Relaxed crystal structures

Fe2O(PO4) (I41md), relaxed in HSE06:
{"group": "I4_1md", "cell": {"a": 5.347, "c": 12.532}, "sites": [["Fe", "8b", 0, 0.2373, 0.125], ["P", "4a", 0, 0, 0.5043], ["O", "4a", 0, 0, 0.9996], ["O", "8b", 0, 0.237, 0.4357], ["O", "8b", 0, 0.2605, 0.8207]]}
